Relaxed surfaces of Nb3Ru7O20 (P21/m)

Miller indices refer to the conventional cell with roughly a = 32.7 Å, b = 6.4 Å, c = 3.1 Å, beta = 90.0°. A slab's termination, or an adsorbate's site, needn't be the most stable one. Unless it was free, the lattice is the bulk crystal's, which may come from another functional.

A (100) slab (6 Nb, 40 O and 14 Ru atoms, net moment 2.9 μB), relaxed in r2SCAN:
60
Lattice="3.1452 0 0 0 6.3851 0 0 0 46.8575" pbc="T T F"
O 0.065 1.596 7.434
Nb 1.746 1.596 8.57
O 1.466 3.555 8.731
O 1.466 6.023 8.731
Ru 3.053 4.789 8.953
O 3.07 1.596 9.992
O 3.068 4.789 10.809
O 1.519 0.359 11.994
Ru 3.1 1.596 11.957
O 1.519 2.834 11.994
Ru 1.495 4.789 12.045
O 3.059 4.789 13.287
O 3.099 1.596 13.981
O 1.42 3.523 15.246
Ru 3.02 4.789 15.185
O 1.42 6.055 15.246
Nb 1.758 1.596 15.308
O 0.001 1.596 16.598
O 3.063 4.789 17.25
O 1.634 0.331 18.603
O 1.634 2.862 18.603
Nb 1.292 4.789 18.562
Ru 0.037 1.596 18.668
O 3.078 4.789 19.867
O 3.139 1.596 20.558
Ru 1.559 1.596 21.793
O 1.536 3.547 21.854
Ru 3.1 4.789 21.939
O 1.536 6.031 21.854
O 3.13 1.596 23.03
O 3.124 4.789 23.829
Ru 0.009 1.596 24.919
O 1.573 0.354 25.005
O 1.573 2.838 25.005
Ru 1.55 4.789 25.065
O 3.115 4.789 26.301
O 0.029 1.596 26.992
Ru 3.071 4.789 28.19
Nb 1.814 1.596 28.296
O 1.474 3.524 28.257
O 1.474 6.054 28.257
O 0.043 1.596 29.609
O 3.109 4.789 30.258
O 1.687 0.331 31.609
O 1.687 2.862 31.609
Nb 1.351 4.789 31.55
Ru 0.088 1.596 31.672
O 0.01 4.789 32.876
O 0.048 1.596 33.569
Ru 1.612 1.596 34.811
O 1.588 3.551 34.862
Ru 0.007 4.789 34.9
O 1.588 6.026 34.862
O 0.039 1.596 36.048
O 0.038 4.789 36.864
Ru 0.054 1.596 37.903
O 1.642 0.362 38.125
O 1.642 2.831 38.125
Nb 1.361 4.789 38.288
O 3.042 4.789 39.423

A (100) slab with H added as an adsorbate (1 H, 12 Nb, 80 O and 28 Ru atoms, net moment 5 μB), relaxed in r2SCAN with the first 60 atoms held:
121
Lattice="6.2905 0 0 0 6.3851 0 0 0 46.8575" pbc="T T F"
O 0.065 1.596 6.184
O 3.21 1.596 6.184
Nb 1.746 1.596 7.32
Nb 4.892 1.596 7.32
O 1.466 3.555 7.481
O 4.611 3.555 7.481
O 1.466 6.023 7.481
O 4.611 6.023 7.481
Ru 3.053 4.789 7.703
Ru 6.198 4.789 7.703
O 3.07 1.596 8.742
O 6.215 1.596 8.742
O 3.068 4.789 9.559
O 6.214 4.789 9.559
O 1.519 0.359 10.744
O 4.664 0.359 10.744
Ru 3.1 1.596 10.707
Ru 6.245 1.596 10.707
O 1.519 2.834 10.744
O 4.664 2.834 10.744
Ru 1.495 4.789 10.795
Ru 4.64 4.789 10.795
O 3.059 4.789 12.037
O 6.204 4.789 12.037
O 3.099 1.596 12.731
O 6.244 1.596 12.731
Ru 3.02 4.789 13.935
Ru 6.165 4.789 13.935
O 1.42 3.523 13.996
O 4.565 3.523 13.996
O 1.42 6.055 13.996
O 4.565 6.055 13.996
Nb 1.758 1.596 14.058
Nb 4.904 1.596 14.058
O 0.001 1.596 15.348
O 3.146 1.596 15.348
O 3.063 4.789 16
O 6.208 4.789 16
Nb 1.292 4.789 17.312
Nb 4.437 4.789 17.312
O 1.634 0.331 17.353
O 4.779 0.331 17.353
Ru 0.037 1.596 17.418
Ru 3.182 1.596 17.418
O 1.634 2.862 17.353
O 4.779 2.862 17.353
O 3.078 4.789 18.617
O 6.224 4.789 18.617
O 3.139 1.596 19.308
O 6.284 1.596 19.308
Ru 1.559 1.596 20.543
Ru 4.704 1.596 20.543
O 1.536 3.547 20.604
O 4.681 3.547 20.604
O 1.536 6.031 20.604
O 4.681 6.031 20.604
Ru 3.1 4.789 20.689
Ru 6.246 4.789 20.689
O 3.13 1.596 21.78
O 6.275 1.596 21.78
O 3.123 4.789 22.58
O 6.267 4.789 22.58
Ru 0.007 1.596 23.668
Ru 3.152 1.596 23.669
O 1.571 0.354 23.754
O 4.716 0.354 23.756
O 1.571 2.839 23.754
O 4.716 2.838 23.756
Ru 1.548 4.789 23.816
Ru 4.693 4.789 23.816
O 3.112 4.789 25.052
O 6.258 4.789 25.052
O 0.028 1.596 25.741
O 3.168 1.596 25.745
Ru 3.065 4.789 26.942
Ru 6.211 4.789 26.941
Nb 4.954 1.596 27.036
O 1.469 3.524 27.011
O 4.614 3.524 27.005
O 1.469 6.054 27.011
O 4.614 6.054 27.005
Nb 1.81 1.596 27.052
O 0.034 1.596 28.354
O 3.185 1.596 28.36
O 3.101 4.789 29.01
O 6.244 4.789 29.011
Nb 1.336 4.789 30.307
Nb 4.482 4.789 30.305
O 1.677 0.331 30.358
O 4.817 0.332 30.358
Ru 0.074 1.596 30.415
Ru 3.221 1.596 30.43
O 1.677 2.862 30.358
O 4.817 2.861 30.358
O 3.139 4.789 31.628
O 6.285 4.789 31.629
O 0.034 1.596 32.308
O 3.178 1.596 32.319
Ru 1.574 1.596 33.556
Ru 4.766 1.596 33.555
O 1.57 3.549 33.61
O 4.72 3.549 33.609
O 1.57 6.028 33.61
O 4.72 6.029 33.609
Ru 3.137 4.789 33.655
Ru 6.282 4.789 33.663
O 0.025 1.596 34.793
O 3.169 1.596 34.783
O 0.015 4.789 35.623
O 3.166 4.789 35.618
Ru 3.166 1.596 36.629
Ru 0.019 1.596 36.834
O 1.619 0.361 36.905
O 4.738 0.369 36.93
O 1.619 2.831 36.905
O 4.738 2.824 36.93
Nb 1.302 4.789 37.068
Nb 4.449 4.789 37.063
O 2.999 4.789 38.191
O 6.137 4.789 38.188
H 0.043 1.596 38.447

A (100) slab with H added as an adsorbate (1 H, 12 Nb, 80 O and 28 Ru atoms, net moment 6.8 μB), relaxed in r2SCAN with the first 60 atoms held:
121
Lattice="6.2905 0 0 0 6.3851 0 0 0 46.8575" pbc="T T F"
O 0.065 1.596 6.184
O 3.21 1.596 6.184
Nb 1.746 1.596 7.32
Nb 4.892 1.596 7.32
O 1.466 3.555 7.481
O 4.611 3.555 7.481
O 1.466 6.023 7.481
O 4.611 6.023 7.481
Ru 3.053 4.789 7.703
Ru 6.198 4.789 7.703
O 3.07 1.596 8.742
O 6.215 1.596 8.742
O 3.068 4.789 9.559
O 6.214 4.789 9.559
O 1.519 0.359 10.744
O 4.664 0.359 10.744
Ru 3.1 1.596 10.707
Ru 6.245 1.596 10.707
O 1.519 2.834 10.744
O 4.664 2.834 10.744
Ru 1.495 4.789 10.795
Ru 4.64 4.789 10.795
O 3.059 4.789 12.037
O 6.204 4.789 12.037
O 3.099 1.596 12.731
O 6.244 1.596 12.731
Ru 3.02 4.789 13.935
Ru 6.165 4.789 13.935
O 1.42 3.523 13.996
O 4.565 3.523 13.996
O 1.42 6.055 13.996
O 4.565 6.055 13.996
Nb 1.758 1.596 14.058
Nb 4.904 1.596 14.058
O 0.001 1.596 15.348
O 3.146 1.596 15.348
O 3.063 4.789 16
O 6.208 4.789 16
Nb 1.292 4.789 17.312
Nb 4.437 4.789 17.312
O 1.634 0.331 17.353
O 4.779 0.331 17.353
Ru 0.037 1.596 17.418
Ru 3.182 1.596 17.418
O 1.634 2.862 17.353
O 4.779 2.862 17.353
O 3.078 4.789 18.617
O 6.224 4.789 18.617
O 3.139 1.596 19.308
O 6.284 1.596 19.308
Ru 1.559 1.596 20.543
Ru 4.704 1.596 20.543
O 1.536 3.547 20.604
O 4.681 3.547 20.604
O 1.536 6.031 20.604
O 4.681 6.031 20.604
Ru 3.1 4.789 20.689
Ru 6.246 4.789 20.689
O 3.13 1.596 21.78
O 6.275 1.596 21.78
O 3.121 4.789 22.58
O 6.265 4.789 22.579
Ru 0.005 1.596 23.67
Ru 3.15 1.596 23.67
O 1.569 0.354 23.754
O 4.714 0.354 23.756
O 1.569 2.839 23.754
O 4.714 2.838 23.756
Ru 1.546 4.789 23.815
Ru 4.69 4.789 23.815
O 6.256 4.789 25.048
O 3.109 4.789 25.051
O 0.022 1.596 25.745
O 3.16 1.596 25.745
Ru 3.059 4.789 26.94
Ru 6.203 4.789 26.935
Nb 4.951 1.596 27.045
O 1.461 3.524 27.014
O 4.608 3.523 27.002
O 1.461 6.054 27.014
O 4.608 6.054 27.002
Nb 1.806 1.596 27.053
O 0.024 1.596 28.366
O 3.18 1.596 28.365
O 3.105 4.789 29.014
O 6.225 4.789 29.002
Nb 1.345 4.789 30.263
Nb 4.487 4.789 30.315
O 1.674 0.331 30.352
O 4.819 0.331 30.378
Ru 0.074 1.596 30.432
Ru 3.218 1.596 30.431
O 1.674 2.861 30.352
O 4.819 2.862 30.378
O 0.02 4.789 31.613
O 3.138 4.789 31.635
O 0.036 1.596 32.332
O 3.167 1.596 32.33
Ru 1.591 1.596 33.586
Ru 4.737 1.596 33.572
O 4.723 3.547 33.592
O 1.578 3.559 33.637
Ru 3.157 4.789 33.631
Ru 6.28 4.789 33.599
O 1.578 6.018 33.637
O 4.723 6.03 33.592
O 0.006 1.596 34.812
O 3.165 1.596 34.803
O 6.274 4.789 35.635
O 3.299 4.789 35.684
O 1.521 0.352 36.744
Ru 3.124 1.596 36.665
Ru 6.252 1.596 36.683
O 1.521 2.84 36.744
Nb 1.691 4.789 36.66
O 4.663 0.334 36.972
O 4.663 2.858 36.972
Nb 4.974 4.789 37.11
O 0.193 4.789 38.163
O 3.138 4.789 38.219
H 2.904 4.789 39.147

A (100) slab (12 Nb, 80 O and 28 Ru atoms, net moment 5.9 μB), relaxed in r2SCAN with the first 60 atoms held:
120
Lattice="6.2905 0 0 0 6.3851 0 0 0 46.8575" pbc="T T F"
O 0.065 1.596 6.184
O 3.21 1.596 6.184
Nb 1.746 1.596 7.32
Nb 4.892 1.596 7.32
O 1.466 3.555 7.481
O 4.611 3.555 7.481
O 1.466 6.023 7.481
O 4.611 6.023 7.481
Ru 3.053 4.789 7.703
Ru 6.198 4.789 7.703
O 3.07 1.596 8.742
O 6.215 1.596 8.742
O 3.068 4.789 9.559
O 6.214 4.789 9.559
O 1.519 0.359 10.744
O 4.664 0.359 10.744
Ru 3.1 1.596 10.707
Ru 6.245 1.596 10.707
O 1.519 2.834 10.744
O 4.664 2.834 10.744
Ru 1.495 4.789 10.795
Ru 4.64 4.789 10.795
O 3.059 4.789 12.037
O 6.204 4.789 12.037
O 3.099 1.596 12.731
O 6.244 1.596 12.731
Ru 3.02 4.789 13.935
Ru 6.165 4.789 13.935
O 1.42 3.523 13.996
O 4.565 3.523 13.996
O 1.42 6.055 13.996
O 4.565 6.055 13.996
Nb 1.758 1.596 14.058
Nb 4.904 1.596 14.058
O 0.001 1.596 15.348
O 3.146 1.596 15.348
O 3.063 4.789 16
O 6.208 4.789 16
Nb 1.292 4.789 17.312
Nb 4.437 4.789 17.312
O 1.634 0.331 17.353
O 4.779 0.331 17.353
Ru 0.037 1.596 17.418
Ru 3.182 1.596 17.418
O 1.634 2.862 17.353
O 4.779 2.862 17.353
O 3.078 4.789 18.617
O 6.224 4.789 18.617
O 3.139 1.596 19.308
O 6.284 1.596 19.308
Ru 1.559 1.596 20.543
Ru 4.704 1.596 20.543
O 1.536 3.547 20.604
O 4.681 3.547 20.604
O 1.536 6.031 20.604
O 4.681 6.031 20.604
Ru 3.1 4.789 20.689
Ru 6.246 4.789 20.689
O 3.13 1.596 21.78
O 6.275 1.596 21.78
O 3.123 4.789 22.58
O 6.268 4.789 22.58
Ru 0.007 1.596 23.669
Ru 3.153 1.596 23.669
O 1.572 0.354 23.755
O 4.717 0.354 23.755
O 1.572 2.838 23.755
O 4.717 2.838 23.755
Ru 1.548 4.789 23.816
Ru 4.694 4.789 23.816
O 3.113 4.789 25.052
O 6.258 4.789 25.052
O 0.025 1.596 25.744
O 3.171 1.596 25.743
Ru 3.066 4.789 26.942
Ru 6.212 4.789 26.942
Nb 1.811 1.596 27.045
Nb 4.956 1.596 27.048
O 1.47 3.524 27.008
O 4.615 3.524 27.01
O 1.47 6.054 27.008
O 4.615 6.054 27.01
O 0.037 1.596 28.361
O 3.181 1.596 28.361
O 3.101 4.789 29.01
O 6.248 4.789 29.01
Nb 1.342 4.789 30.304
Nb 4.487 4.789 30.303
O 1.678 0.331 30.362
O 4.823 0.331 30.361
Ru 0.079 1.596 30.424
Ru 3.224 1.596 30.424
O 1.678 2.862 30.362
O 4.823 2.862 30.361
O 3.147 4.789 31.628
O 6.29 4.789 31.628
O 0.035 1.596 32.322
O 3.18 1.596 32.322
Ru 1.597 1.596 33.565
Ru 4.742 1.596 33.565
O 1.579 3.55 33.614
O 4.724 3.551 33.616
O 1.579 6.027 33.614
O 4.724 6.027 33.616
Ru -0.001 4.789 33.654
Ru 3.144 4.789 33.653
O 0.022 1.596 34.802
O 3.167 1.596 34.801
O 0.014 4.789 35.618
O 3.158 4.789 35.617
Ru 0.005 1.596 36.658
Ru 3.15 1.596 36.658
O 1.562 0.362 36.881
O 4.708 0.362 36.878
O 1.562 2.83 36.881
O 4.708 2.831 36.878
Nb 1.839 4.789 37.043
Nb 4.984 4.789 37.041
O 0.157 4.789 38.178
O 3.302 4.789 38.177
